Relaxed structures from a DFT study of Mn substituting for Co at the Σ11 (113)[1-10] symmetric tilt grain boundary in fluorite CoSi2

They can include metastable forms and reference structures, such as a clean host or a free molecule. Learned potentials proposed many of the starting structures, and made any amorphous part.

A slab (60 Co and 120 Si atoms, net moment 1.2 μB), relaxed in r2SCAN with the first 26 atoms held:
180
Lattice="9.3966 6.233 0 -5.638 6.233 0 0 0 36.9" pbc="T T F"
Si 1.898 6.158 16.86
Si 3.777 12.391 16.86
Si -1.894 6.297 16.988
Si 5.623 6.297 16.988
Co -0.006 2.196 17.152
Co 1.874 8.429 17.152
Si -3.769 4.502 17.34
Si 3.748 4.502 17.34
Si -0.004 4.662 17.339
Si 1.875 10.895 17.339
Co -3.834 6.801 18.39
Co 3.683 6.801 18.39
Co 0.057 6.857 18.439
Co 7.574 6.857 18.439
Si -1.757 2.994 18.504
Si 1.75 2.966 18.503
Si 0.123 9.226 18.504
Si 3.63 9.199 18.503
Si -3.775 4.689 19.567
Si 3.742 4.689 19.567
Si 0.009 4.753 19.599
Si 1.889 10.986 19.599
Si -1.894 6.41 19.857
Si 5.624 6.41 19.857
Si 0.006 0.122 19.954
Si 1.886 6.355 19.954
Si 1.879 9.285 6.223
Si 0.04 3.478 6.433
Co 0.097 5.708 6.959
Si 1.747 1.86 7.237
Si -1.907 2.286 7.154
Si 0.12 8.033 7.309
Si 3.587 8.007 7.321
Si 1.964 11.072 7.803
Si -5.414 6.149 7.853
Si 5.52 6.104 7.869
Si -1.762 6.201 8.031
Si 1.923 6.494 8.064
Co -1.948 8.424 8.28
Co 5.64 8.357 8.299
Co -0.11 2.165 8.498
Si -3.784 4.436 8.725
Si 3.816 4.437 8.732
Co 1.858 8.938 8.694
Si 0.021 4.461 8.802
Co 7.501 6.751 9.158
Si 1.863 2.779 9.599
Si -0.15 8.971 9.647
Si -1.943 2.843 9.661
Si 3.866 8.974 9.659
Co 5.791 4.978 9.892
Co 1.959 5.086 9.888
Co 3.619 11.224 9.867
Co -1.937 5.054 9.952
Si 0.057 1.028 10.431
Si -1.916 7.315 10.359
Si 5.579 7.257 10.38
Si 1.868 7.352 10.432
Si -3.833 5.565 11.137
Si 0.01 5.598 11.116
Si 3.839 5.555 11.129
Si 7.522 5.535 11.237
Co 1.88 1.613 11.596
Co -0.047 7.83 11.615
Co 3.782 7.811 11.618
Co 7.5 7.807 11.562
Si 1.894 3.909 11.932
Si -1.888 3.884 11.979
Si 5.637 3.878 11.979
Si 3.76 10.103 11.968
Si -0.014 2.168 12.795
Si -1.899 8.396 12.836
Si 1.87 8.38 12.812
Si 5.648 8.388 12.827
Co -3.766 4.453 13.149
Co 0.002 4.467 13.102
Co 3.764 4.458 13.148
Co 1.886 10.675 13.159
Si -3.766 6.723 13.606
Si -0.004 6.714 13.617
Si 3.753 6.713 13.625
Si 7.52 6.715 13.61
Si -1.879 5.034 14.344
Si 1.875 5.025 14.331
Si 5.642 5.024 14.356
Si 3.757 11.261 14.355
Co -0.009 1.05 14.867
Co -1.885 7.267 14.886
Co 1.871 7.272 14.878
Co 5.646 7.265 14.878
Si 3.759 3.322 15.127
Si -0.01 3.361 15.058
Si 1.872 9.574 15.086
Si 5.643 9.553 15.128
Si 1.943 1.597 16.058
Si -0.086 7.85 16.079
Si 3.828 7.828 16.054
Si 7.436 7.851 16.083
Co -1.857 3.932 16.392
Co 1.846 3.882 16.377
Co 5.657 3.929 16.401
Co 3.728 10.111 16.386
Co 1.869 4.015 20.517
Co -1.876 4.079 20.498
Co 5.641 4.078 20.498
Co 3.748 10.248 20.517
Si 1.879 1.738 20.76
Si -0.006 7.999 20.758
Si 3.758 7.97 20.759
Si 7.512 7.999 20.758
Si -0.013 3.453 21.745
Si 3.764 3.458 21.744
Si 1.867 9.686 21.745
Si 5.644 9.692 21.744
Co -1.881 7.414 21.931
Co 1.876 7.413 21.95
Co 5.636 7.414 21.93
Co -0.003 1.18 21.95
Si -1.887 5.17 22.52
Si 1.877 5.163 22.509
Si 5.63 5.17 22.52
Si 3.756 11.396 22.509
Si -3.757 6.848 23.203
Si 3.76 6.848 23.203
Si -0.006 6.861 23.221
Si 7.511 6.861 23.22
Co -3.765 4.592 23.724
Co -0.001 4.601 23.704
Co 3.752 4.593 23.724
Co 1.878 10.834 23.704
Si -0.01 2.301 24.013
Si -1.891 8.521 24.029
Si 1.87 8.534 24.013
Si 5.626 8.52 24.029
Si -1.874 4.027 24.89
Si 1.869 4.009 24.887
Si 5.643 4.027 24.89
Si 3.748 10.242 24.887
Co 1.844 1.704 25.224
Co 3.723 7.937 25.224
Co 0.012 7.975 25.238
Co 7.529 7.975 25.238
Si -3.77 5.705 25.711
Si 0.033 5.728 25.675
Si 3.747 5.705 25.711
Si 7.55 5.728 25.675
Si -1.886 7.407 26.418
Si 5.631 7.407 26.417
Si -0.024 1.166 26.505
Si 1.855 7.399 26.505
Co 1.842 5.125 26.946
Co -1.815 5.176 26.904
Co 5.702 5.176 26.904
Co 3.721 11.358 26.946
Si 1.808 2.824 27.175
Si -1.876 2.875 27.232
Si 0.004 9.108 27.232
Si 3.688 9.057 27.175
Si -3.681 4.612 28.012
Si 3.836 4.612 28.012
Si -0.067 4.55 28.166
Si 1.812 10.783 28.166
Co -1.944 8.599 28.337
Co 5.573 8.599 28.337
Co -0.043 2.298 28.575
Co 1.837 8.532 28.575
Si 0.011 0.06 28.933
Si -1.861 6.331 28.938
Si 1.89 6.293 28.933
Si 5.656 6.331 28.938
Co 1.913 3.967 29.23
Co 3.792 10.2 29.23
Si 1.911 1.694 29.65
Si 3.791 7.927 29.65
Si -0.124 8.046 29.569
Si 7.393 8.046 29.569
Co -3.761 5.687 29.964
Co 3.756 5.687 29.964
Si 3.923 3.504 30.415
Si 5.802 9.737 30.415

A slab (59 Co, 1 Mn and 120 Si atoms, net moment 3.7 μB), relaxed in r2SCAN with the first 26 atoms held:
180
Lattice="9.3966 6.233 0 -5.638 6.233 0 0 0 36.9" pbc="T T F"
Si 1.898 6.158 16.86
Si 3.777 12.391 16.86
Si -1.894 6.297 16.988
Si 5.623 6.297 16.988
Co -0.006 2.196 17.152
Co 1.874 8.429 17.152
Si -3.769 4.502 17.34
Si 3.748 4.502 17.34
Si -0.004 4.662 17.339
Si 1.875 10.895 17.339
Co -3.834 6.801 18.39
Co 3.683 6.801 18.39
Co 0.057 6.857 18.439
Co 7.574 6.857 18.439
Si -1.757 2.994 18.504
Si 1.75 2.966 18.503
Si 0.123 9.226 18.504
Si 3.63 9.199 18.503
Si -3.775 4.689 19.567
Si 3.742 4.689 19.567
Si 0.009 4.753 19.599
Si 1.889 10.986 19.599
Si -1.894 6.41 19.857
Si 5.624 6.41 19.857
Si 0.006 0.122 19.954
Si 1.886 6.355 19.954
Si 1.81 9.154 6.177
Si -0.051 3.254 6.571
Co 0.029 5.532 6.785
Si -0.016 7.732 7.158
Si 3.57 7.875 7.237
Si 1.652 1.722 7.338
Si 7.65 7.954 7.311
Mn 5.661 3.9 7.412
Si 5.59 6.167 7.841
Si -1.862 6.09 7.924
Si 1.893 6.215 7.921
Si -0.04 0.193 8.038
Co 5.554 8.322 8.223
Co -1.928 8.35 8.269
Co 1.779 8.501 8.493
Si -3.745 4.359 8.672
Si 3.679 4.383 8.704
Co -0.083 2.395 8.832
Si 0.049 4.587 8.753
Si 1.931 10.696 8.802
Si -2.119 2.715 9.618
Si 3.748 8.956 9.572
Si 1.966 2.749 9.653
Si -0.099 8.9 9.672
Co 3.8 11.252 9.833
Co -1.886 4.969 9.934
Co 5.604 4.981 9.861
Co 1.93 5.051 9.929
Si -1.899 7.243 10.347
Si 5.593 7.239 10.325
Si 1.862 7.296 10.404
Si 0.012 0.952 10.514
Si 0.004 5.577 11.145
Si 7.493 5.564 11.11
Si -3.753 5.558 11.152
Si 3.788 5.576 11.174
Co 1.901 1.589 11.626
Co -0.041 7.805 11.629
Co 3.77 7.833 11.588
Co 7.477 7.81 11.592
Si 5.624 3.875 11.945
Si 3.768 10.122 11.917
Si -1.894 3.865 11.987
Si 1.895 3.891 11.968
Si -0.016 2.158 12.81
Si -1.885 8.397 12.846
Si 1.87 8.391 12.793
Si 5.623 8.396 12.82
Co -0.001 4.455 13.12
Co 1.88 10.703 13.097
Co -3.772 4.456 13.161
Co 3.768 4.461 13.171
Si -3.764 6.713 13.629
Si 0 6.707 13.626
Si 3.748 6.726 13.606
Si 7.516 6.715 13.619
Si -1.88 5.023 14.346
Si 1.874 5.028 14.337
Si 5.648 5.025 14.344
Si 3.741 11.257 14.337
Co -0.008 1.044 14.877
Co -1.88 7.261 14.893
Co 1.874 7.28 14.877
Co 5.637 7.263 14.877
Si 3.765 3.317 15.134
Si -0.012 3.353 15.068
Si 1.873 9.592 15.05
Si 5.637 9.551 15.127
Si 1.946 1.595 16.063
Si 3.825 7.829 16.055
Si -0.081 7.851 16.081
Si 7.433 7.85 16.076
Co -1.858 3.929 16.397
Co 1.846 3.881 16.38
Co 5.663 3.929 16.397
Co 3.724 10.111 16.381
Co 1.869 4.015 20.517
Co -1.876 4.078 20.498
Co 5.641 4.079 20.498
Co 3.748 10.249 20.518
Si 1.879 1.738 20.76
Si -0.006 8 20.758
Si 3.758 7.971 20.759
Si 7.511 7.999 20.757
Si -0.013 3.453 21.745
Si 3.764 3.459 21.744
Si 1.866 9.687 21.745
Si 5.643 9.692 21.744
Co -0.004 1.18 21.95
Co -1.881 7.415 21.931
Co 1.876 7.413 21.949
Co 5.636 7.415 21.93
Si -1.887 5.171 22.52
Si 1.877 5.164 22.509
Si 5.63 5.171 22.52
Si 3.756 11.397 22.509
Si -3.758 6.849 23.203
Si 3.76 6.848 23.203
Si -0.006 6.861 23.22
Si 7.511 6.861 23.22
Co -3.765 4.593 23.724
Co -0.001 4.601 23.703
Co 3.752 4.593 23.724
Co 1.878 10.835 23.704
Si -0.01 2.301 24.013
Si -1.891 8.521 24.029
Si 1.87 8.535 24.013
Si 5.626 8.521 24.029
Si -1.874 4.027 24.889
Si 1.869 4.009 24.886
Si 5.643 4.027 24.89
Si 3.748 10.243 24.887
Co 1.844 1.705 25.224
Co 3.723 7.938 25.225
Co 0.012 7.976 25.238
Co 7.529 7.976 25.238
Si -3.77 5.705 25.711
Si 0.033 5.728 25.674
Si 3.747 5.705 25.71
Si 7.55 5.729 25.675
Si -1.885 7.408 26.418
Si 5.632 7.408 26.418
Si -0.024 1.167 26.505
Si 1.856 7.4 26.505
Co 1.842 5.126 26.946
Co -1.815 5.177 26.903
Co 5.702 5.177 26.904
Co 3.721 11.359 26.946
Si 1.809 2.825 27.175
Si -1.876 2.875 27.232
Si 0.004 9.108 27.231
Si 3.688 9.058 27.175
Si -3.681 4.612 28.012
Si 3.836 4.612 28.012
Si -0.068 4.551 28.166
Si 1.812 10.784 28.167
Co -1.944 8.599 28.338
Co 5.574 8.599 28.337
Co -0.042 2.3 28.575
Co 1.837 8.533 28.575
Si 0.01 0.061 28.932
Si -1.862 6.331 28.937
Si 1.889 6.294 28.931
Si 5.655 6.331 28.938
Co 1.913 3.967 29.229
Co 3.792 10.2 29.229
Si 1.911 1.695 29.649
Si 3.791 7.928 29.65
Si -0.123 8.047 29.568
Si 7.394 8.047 29.569
Co -3.762 5.688 29.963
Co 3.755 5.688 29.963
Si 3.923 3.506 30.415
Si 5.803 9.738 30.415

A slab (60 Co and 120 Si atoms, net moment 2.1 μB), relaxed in r2SCAN with the first 26 atoms held:
180
Lattice="9.3966 6.233 0 -5.638 6.233 0 0 0 36.9" pbc="T T F"
Si 1.898 6.158 16.86
Si 3.777 12.391 16.86
Si -1.894 6.297 16.988
Si 5.623 6.297 16.988
Co -0.006 2.196 17.152
Co 1.874 8.429 17.152
Si -3.769 4.502 17.34
Si 3.748 4.502 17.34
Si -0.004 4.662 17.339
Si 1.875 10.895 17.339
Co -3.834 6.801 18.39
Co 3.683 6.801 18.39
Co 0.057 6.857 18.439
Co 7.574 6.857 18.439
Si -1.757 2.994 18.504
Si 1.75 2.966 18.503
Si 0.123 9.226 18.504
Si 3.63 9.199 18.503
Si -3.775 4.689 19.567
Si 3.742 4.689 19.567
Si 0.009 4.753 19.599
Si 1.889 10.986 19.599
Si -1.894 6.41 19.857
Si 5.624 6.41 19.857
Si 0.006 0.122 19.954
Si 1.886 6.355 19.954
Si 1.701 9.267 6.232
Si -0.054 3.295 6.568
Co 0.026 5.591 6.745
Si -0.019 7.798 7.186
Si 3.555 7.933 7.219
Si 1.648 1.767 7.341
Si 7.655 7.966 7.298
Co 5.72 3.909 7.63
Si -1.862 6.111 7.896
Si 5.557 6.109 7.891
Si 1.907 6.219 7.895
Si -0.033 0.242 8.027
Co 5.55 8.283 8.193
Co -1.931 8.354 8.296
Co 1.785 8.466 8.513
Si -3.753 4.337 8.662
Si 3.703 4.39 8.707
Si 0.068 4.653 8.707
Co -0.102 2.473 8.841
Si 1.903 10.657 8.852
Si -2.148 2.684 9.61
Si 3.754 8.951 9.567
Si 1.97 2.753 9.659
Si -0.1 8.91 9.669
Co 3.8 11.267 9.797
Co -1.874 4.938 9.897
Co 1.93 5.047 9.921
Co 5.592 4.99 9.925
Si -1.896 7.227 10.344
Si 5.583 7.236 10.341
Si 1.868 7.284 10.419
Si 0.007 0.969 10.497
Si -3.746 5.552 11.13
Si 0.002 5.574 11.138
Si 7.504 5.571 11.121
Si 3.773 5.581 11.195
Co 1.901 1.578 11.618
Co -0.041 7.8 11.63
Co 3.766 7.846 11.593
Co 7.476 7.816 11.595
Si 3.767 10.135 11.905
Si -1.893 3.87 11.977
Si 1.897 3.887 11.965
Si 5.62 3.867 11.97
Si -0.013 2.155 12.808
Si -1.889 8.398 12.842
Si 1.866 8.394 12.797
Si 5.623 8.398 12.824
Co -3.772 4.461 13.147
Co 0 4.455 13.112
Co 1.884 10.705 13.102
Co 3.76 4.46 13.183
Si -3.765 6.714 13.627
Si 0.001 6.703 13.63
Si 3.748 6.727 13.608
Si 7.517 6.717 13.619
Si -1.88 5.021 14.341
Si 1.869 5.026 14.343
Si 5.647 5.027 14.347
Si 3.746 11.259 14.337
Co -0.007 1.046 14.876
Co -1.88 7.259 14.889
Co 1.873 7.279 14.876
Co 5.638 7.266 14.877
Si 3.762 3.313 15.139
Si -0.01 3.355 15.063
Si 1.873 9.592 15.053
Si 5.637 9.556 15.122
Si 1.946 1.595 16.061
Si -0.082 7.85 16.082
Si 3.826 7.829 16.055
Si 7.433 7.851 16.076
Co -1.858 3.93 16.395
Co 1.845 3.879 16.383
Co 5.662 3.929 16.398
Co 3.725 10.111 16.38
Co 1.869 4.016 20.517
Co -1.877 4.078 20.499
Co 5.641 4.079 20.499
Co 3.748 10.249 20.517
Si 1.879 1.738 20.76
Si -0.006 8 20.758
Si 3.758 7.971 20.758
Si 7.511 7.999 20.757
Si -0.013 3.453 21.745
Si 3.764 3.459 21.744
Si 1.867 9.687 21.746
Si 5.643 9.692 21.744
Co -0.004 1.18 21.95
Co -1.881 7.415 21.931
Co 1.876 7.414 21.95
Co 5.636 7.415 21.93
Si -1.888 5.171 22.52
Si 1.877 5.164 22.509
Si 5.63 5.171 22.52
Si 3.756 11.397 22.509
Si -3.758 6.849 23.203
Si 3.76 6.849 23.203
Si -0.006 6.861 23.22
Si 7.511 6.861 23.22
Co -3.765 4.593 23.724
Co -0.001 4.602 23.704
Co 3.752 4.593 23.724
Co 1.878 10.835 23.704
Si -0.01 2.302 24.013
Si -1.891 8.521 24.029
Si 1.87 8.535 24.013
Si 5.626 8.521 24.03
Si -1.874 4.027 24.889
Si 1.869 4.01 24.887
Si 5.643 4.028 24.89
Si 3.748 10.243 24.887
Co 1.844 1.705 25.224
Co 3.723 7.938 25.224
Co 0.012 7.976 25.238
Co 7.529 7.976 25.238
Si -3.77 5.705 25.711
Si 0.033 5.729 25.675
Si 3.747 5.705 25.711
Si 7.55 5.729 25.675
Si -1.886 7.408 26.418
Si 5.631 7.408 26.418
Si -0.024 1.167 26.505
Si 1.855 7.4 26.505
Co 1.842 5.126 26.946
Co -1.815 5.177 26.904
Co 5.702 5.177 26.904
Co 3.721 11.359 26.946
Si 1.808 2.824 27.175
Si -1.876 2.875 27.232
Si 0.004 9.108 27.232
Si 3.688 9.057 27.175
Si -3.681 4.613 28.012
Si 3.836 4.613 28.012
Si -0.068 4.551 28.167
Si 1.812 10.784 28.166
Co -1.944 8.599 28.337
Co 5.573 8.599 28.337
Co -0.043 2.299 28.575
Co 1.837 8.532 28.575
Si 0.01 0.061 28.933
Si -1.862 6.331 28.938
Si 1.89 6.294 28.933
Si 5.655 6.331 28.938
Co 1.913 3.968 29.229
Co 3.792 10.201 29.229
Si 1.911 1.695 29.65
Si 3.79 7.928 29.65
Si -0.124 8.047 29.569
Si 7.393 8.047 29.569
Co -3.761 5.688 29.964
Co 3.756 5.688 29.964
Si 3.922 3.505 30.415
Si 5.802 9.738 30.415

A slab (59 Co, 1 Mn and 120 Si atoms, net moment 1.8 μB), relaxed in r2SCAN with the first 26 atoms held:
180
Lattice="9.3966 6.233 0 -5.638 6.233 0 0 0 36.9" pbc="T T F"
Si 1.898 6.158 16.86
Si 3.777 12.391 16.86
Si -1.894 6.297 16.988
Si 5.623 6.297 16.988
Co -0.006 2.196 17.152
Co 1.874 8.429 17.152
Si -3.769 4.502 17.34
Si 3.748 4.502 17.34
Si -0.004 4.662 17.339
Si 1.875 10.895 17.339
Co -3.834 6.801 18.39
Co 3.683 6.801 18.39
Co 0.057 6.857 18.439
Co 7.574 6.857 18.439
Si -1.757 2.994 18.504
Si 1.75 2.966 18.503
Si 0.123 9.226 18.504
Si 3.63 9.199 18.503
Si -3.775 4.689 19.567
Si 3.742 4.689 19.567
Si 0.009 4.753 19.599
Si 1.889 10.986 19.599
Si -1.894 6.41 19.857
Si 5.624 6.41 19.857
Si 0.006 0.122 19.954
Si 1.886 6.355 19.954
Si -0.067 3.367 6.496
Si 1.824 9.518 6.489
Co 0.071 5.638 6.888
Co 7.556 5.575 6.856
Si 0.149 7.921 7.195
Si 7.575 7.894 7.208
Si 1.781 1.814 7.266
Si 3.455 7.978 7.355
Si 2.006 6.171 7.902
Si -1.807 6.122 7.97
Si 5.706 6.14 7.977
Si 3.764 12.454 8.01
Co 5.504 8.367 8.249
Co -1.866 8.375 8.26
Co -0.015 2.217 8.559
Si -3.773 4.43 8.689
Si 3.77 4.41 8.668
Si 1.916 10.681 8.709
Si 0.016 4.467 8.79
Si -0.099 8.954 9.549
Si -1.975 2.733 9.571
Si 1.924 2.762 9.617
Si 3.853 8.993 9.62
Co -1.919 5.016 9.929
Co 5.653 4.977 9.939
Co 1.934 5.054 9.919
Co 3.756 11.223 9.98
Si 5.623 7.273 10.343
Si 0.001 1.024 10.443
Si 1.879 7.22 10.358
Si -1.897 7.284 10.35
Mn 1.871 9.514 10.744
Si -0.009 5.576 11.126
Si 7.511 5.67 11.133
Si -3.758 5.584 11.165
Si 3.785 5.576 11.166
Co 1.896 1.609 11.605
Co 0 7.848 11.564
Co 3.746 7.849 11.583
Co 7.474 7.853 11.603
Si 1.883 3.896 11.943
Si -1.889 3.894 11.959
Si 5.548 3.888 12.001
Si 3.846 10.133 12.012
Si -0.012 2.17 12.795
Si -1.88 8.393 12.818
Si 5.626 8.396 12.828
Si 1.868 8.329 12.857
Co -0.003 4.472 13.114
Co 1.874 10.677 13.08
Co -3.742 4.465 13.192
Co 3.74 4.462 13.18
Si -3.764 6.726 13.614
Si -0.005 6.718 13.593
Si 3.751 6.717 13.605
Si 7.517 6.711 13.609
Si 1.857 5.03 14.345
Si 3.742 11.264 14.348
Si -1.864 5.033 14.359
Si 5.647 5.025 14.353
Co -0.012 1.042 14.87
Co -1.871 7.267 14.875
Co 1.871 7.277 14.885
Co 5.633 7.258 14.871
Si 3.759 3.316 15.134
Si -0.011 3.354 15.06
Si 5.646 9.544 15.14
Si 1.868 9.601 15.064
Si 1.945 1.596 16.048
Si -0.084 7.849 16.084
Si 3.827 7.825 16.062
Si 7.433 7.849 16.073
Co -1.856 3.927 16.4
Co 1.845 3.88 16.379
Co 5.662 3.931 16.395
Co 3.724 10.114 16.377
Co 1.869 4.015 20.517
Co -1.877 4.078 20.498
Co 5.64 4.078 20.498
Co 3.748 10.248 20.516
Si 1.878 1.738 20.759
Si -0.006 7.999 20.758
Si 3.758 7.97 20.76
Si 7.512 8 20.758
Si -0.013 3.453 21.745
Si 3.764 3.459 21.744
Si 1.866 9.686 21.745
Si 5.643 9.692 21.744
Co -0.004 1.18 21.95
Co -1.882 7.414 21.931
Co 1.875 7.413 21.95
Co 5.636 7.415 21.93
Si -1.888 5.17 22.52
Si 1.877 5.163 22.509
Si 5.629 5.17 22.52
Si 3.756 11.396 22.509
Si -3.758 6.848 23.203
Si 3.76 6.848 23.203
Si -0.007 6.861 23.221
Si 7.511 6.861 23.221
Co -3.765 4.593 23.724
Co -0.001 4.601 23.704
Co 3.752 4.593 23.724
Co 1.878 10.834 23.703
Si -0.01 2.301 24.013
Si -1.891 8.521 24.03
Si 1.869 8.534 24.013
Si 5.626 8.521 24.029
Si -1.874 4.027 24.89
Si 1.869 4.009 24.887
Si 5.643 4.027 24.89
Si 3.748 10.242 24.887
Co 1.843 1.704 25.224
Co 3.723 7.937 25.224
Co 0.012 7.976 25.238
Co 7.529 7.976 25.238
Si -3.77 5.705 25.711
Si 0.033 5.728 25.675
Si 3.747 5.705 25.711
Si 7.55 5.728 25.675
Si -1.886 7.407 26.418
Si 5.631 7.407 26.418
Si -0.024 1.167 26.505
Si 1.855 7.4 26.505
Co 1.842 5.125 26.946
Co -1.815 5.177 26.904
Co 5.702 5.177 26.904
Co 3.721 11.358 26.946
Si 1.808 2.824 27.175
Si -1.876 2.875 27.232
Si 0.003 9.108 27.232
Si 3.687 9.057 27.175
Si -3.681 4.613 28.012
Si 3.836 4.613 28.012
Si -0.068 4.551 28.166
Si 1.811 10.783 28.166
Co -1.944 8.599 28.337
Co 5.573 8.6 28.337
Co -0.043 2.299 28.575
Co 1.836 8.532 28.575
Si 0.01 0.061 28.933
Si -1.862 6.331 28.938
Si 1.89 6.293 28.933
Si 5.655 6.331 28.938
Co 1.912 3.967 29.23
Co 3.792 10.2 29.229
Si 1.911 1.694 29.65
Si 3.79 7.927 29.65
Si -0.124 8.047 29.569
Si 7.393 8.046 29.568
Co -3.762 5.687 29.964
Co 3.756 5.687 29.964
Si 3.923 3.505 30.415
Si 5.801 9.738 30.415

A slab (59 Co, 1 Mn and 120 Si atoms, net moment 3.4 μB), relaxed in r2SCAN with the first 26 atoms held:
180
Lattice="9.3966 6.233 0 -5.638 6.233 0 0 0 36.9" pbc="T T F"
Si 1.898 6.158 16.86
Si 3.777 12.391 16.86
Si -1.894 6.297 16.988
Si 5.623 6.297 16.988
Co -0.006 2.196 17.152
Co 1.874 8.429 17.152
Si -3.769 4.502 17.34
Si 3.748 4.502 17.34
Si -0.004 4.662 17.339
Si 1.875 10.895 17.339
Co -3.834 6.801 18.39
Co 3.683 6.801 18.39
Co 0.057 6.857 18.439
Co 7.574 6.857 18.439
Si -1.757 2.994 18.504
Si 1.75 2.966 18.503
Si 0.123 9.226 18.504
Si 3.63 9.199 18.503
Si -3.775 4.689 19.567
Si 3.742 4.689 19.567
Si 0.009 4.753 19.599
Si 1.889 10.986 19.599
Si -1.894 6.41 19.857
Si 5.624 6.41 19.857
Si 0.006 0.122 19.954
Si 1.886 6.355 19.954
Si -0.046 3.308 6.502
Si 1.834 9.541 6.503
Co 0.043 5.592 6.836
Co 7.56 5.592 6.836
Si 0.107 7.9 7.226
Si 7.625 7.9 7.226
Si 1.734 1.738 7.258
Si 3.613 7.971 7.258
Si -1.783 6.137 7.973
Si 5.734 6.137 7.973
Si -5.604 6.227 7.971
Si 1.913 6.227 7.971
Co -1.922 8.365 8.243
Co 5.595 8.365 8.243
Co -0.018 2.237 8.614
Co 1.861 8.47 8.614
Si -3.781 4.382 8.699
Si 3.736 4.382 8.699
Si 0.026 4.477 8.771
Si 1.905 10.71 8.771
Si -1.976 2.722 9.588
Si 1.93 2.734 9.624
Si -0.096 8.956 9.588
Si 3.809 8.967 9.623
Co -1.923 5.003 9.906
Co 1.917 5.003 9.946
Co 5.594 5.003 9.905
Co 3.797 11.236 9.946
Si -1.897 7.275 10.334
Si 5.621 7.275 10.334
Si -0.006 0.996 10.457
Si 1.873 7.228 10.457
Si -0.017 5.571 11.12
Si 7.501 5.571 11.12
Si -3.75 5.572 11.176
Si 3.767 5.572 11.176
Co 1.9 1.593 11.616
Co -0.039 7.818 11.598
Co 3.779 7.826 11.616
Co 7.478 7.818 11.599
Si -1.896 3.873 11.955
Si 1.89 3.88 11.966
Si 5.621 3.873 11.955
Si 3.769 10.113 11.966
Si -0.014 2.16 12.794
Si -1.883 8.397 12.834
Si 1.866 8.393 12.794
Si 5.634 8.397 12.834
Co -0.008 4.466 13.11
Co 1.871 10.7 13.11
Co -3.758 4.452 13.177
Co 3.759 4.452 13.177
Si -3.767 6.714 13.621
Si 0 6.715 13.613
Si 3.75 6.714 13.621
Si 7.517 6.715 13.613
Si -1.875 5.024 14.346
Si 1.865 5.026 14.338
Si 5.642 5.024 14.346
Si 3.744 11.259 14.339
Co -0.007 1.048 14.875
Co -1.88 7.261 14.885
Co 1.873 7.281 14.874
Co 5.637 7.261 14.885
Si 3.762 3.315 15.136
Si -0.011 3.357 15.059
Si 5.642 9.548 15.136
Si 1.869 9.59 15.059
Si 1.946 1.595 16.057
Si 3.825 7.828 16.057
Si -0.081 7.85 16.075
Si 7.436 7.85 16.075
Co -1.856 3.929 16.4
Co 1.845 3.88 16.38
Co 5.661 3.929 16.399
Co 3.724 10.113 16.381
Co 1.869 4.017 20.519
Co -1.875 4.08 20.501
Co 5.64 4.078 20.499
Co 3.748 10.248 20.516
Si 1.881 1.739 20.761
Si -0.007 8 20.758
Si 3.757 7.97 20.76
Si 7.512 8 20.757
Si 1.865 9.683 21.742
Si 5.644 9.688 21.738
Si -0.011 3.46 21.753
Si 3.763 3.461 21.75
Co -0.003 1.183 21.946
Co -1.88 7.415 21.931
Co 1.874 7.411 21.95
Co 5.636 7.412 21.929
Si -1.882 5.172 22.526
Si 1.878 5.162 22.513
Si 5.625 5.168 22.523
Si 3.757 11.401 22.505
Si 3.759 6.845 23.199
Si -3.756 6.852 23.21
Si -0.007 6.862 23.225
Si 7.512 6.86 23.217
Co -3.766 4.59 23.714
Co 0.007 4.607 23.719
Co 3.748 4.592 23.735
Co 1.878 10.833 23.695
Si -0.004 2.303 24.007
Si -1.89 8.519 24.034
Si 1.865 8.534 24.015
Si 5.625 8.52 24.025
Si -1.876 4.029 24.882
Si 1.871 4.022 24.919
Si 5.646 4.024 24.888
Si 3.747 10.239 24.875
Co 1.843 1.716 25.226
Co 3.72 7.929 25.217
Co 0.011 7.969 25.248
Co 7.535 7.982 25.229
Si -3.768 5.713 25.695
Si 0.047 5.724 25.702
Si 3.739 5.701 25.727
Si 7.55 5.731 25.666
Si -1.892 7.424 26.436
Si 5.638 7.406 26.401
Si -0.024 1.169 26.501
Si 1.861 7.393 26.514
Co -1.827 5.185 26.887
Co 5.703 5.183 26.889
Co 3.729 11.364 26.928
Co 1.852 5.114 27.025
Si 1.809 2.804 27.183
Si -1.87 2.873 27.226
Si -0.003 9.117 27.235
Si 3.7 9.064 27.154
Si -3.683 4.6 27.99
Si 3.875 4.629 28.036
Si -0.109 4.551 28.151
Si 1.819 10.802 28.152
Co 5.579 8.593 28.315
Co -1.955 8.612 28.378
Co 1.857 8.564 28.537
Co -0.046 2.291 28.588
Si 0.02 0.051 28.921
Si -1.863 6.327 28.935
Si 5.673 6.321 28.941
Si 1.891 6.363 29.005
Co 3.799 10.194 29.209
Mn 1.856 3.982 29.426
Si 3.796 7.932 29.647
Si -0.094 8.05 29.561
Si 7.387 8.026 29.564
Si 1.906 1.626 29.692
Co -3.755 5.64 29.949
Co 3.792 5.696 29.994
Si 5.798 9.699 30.409
Si 4.071 3.519 30.454
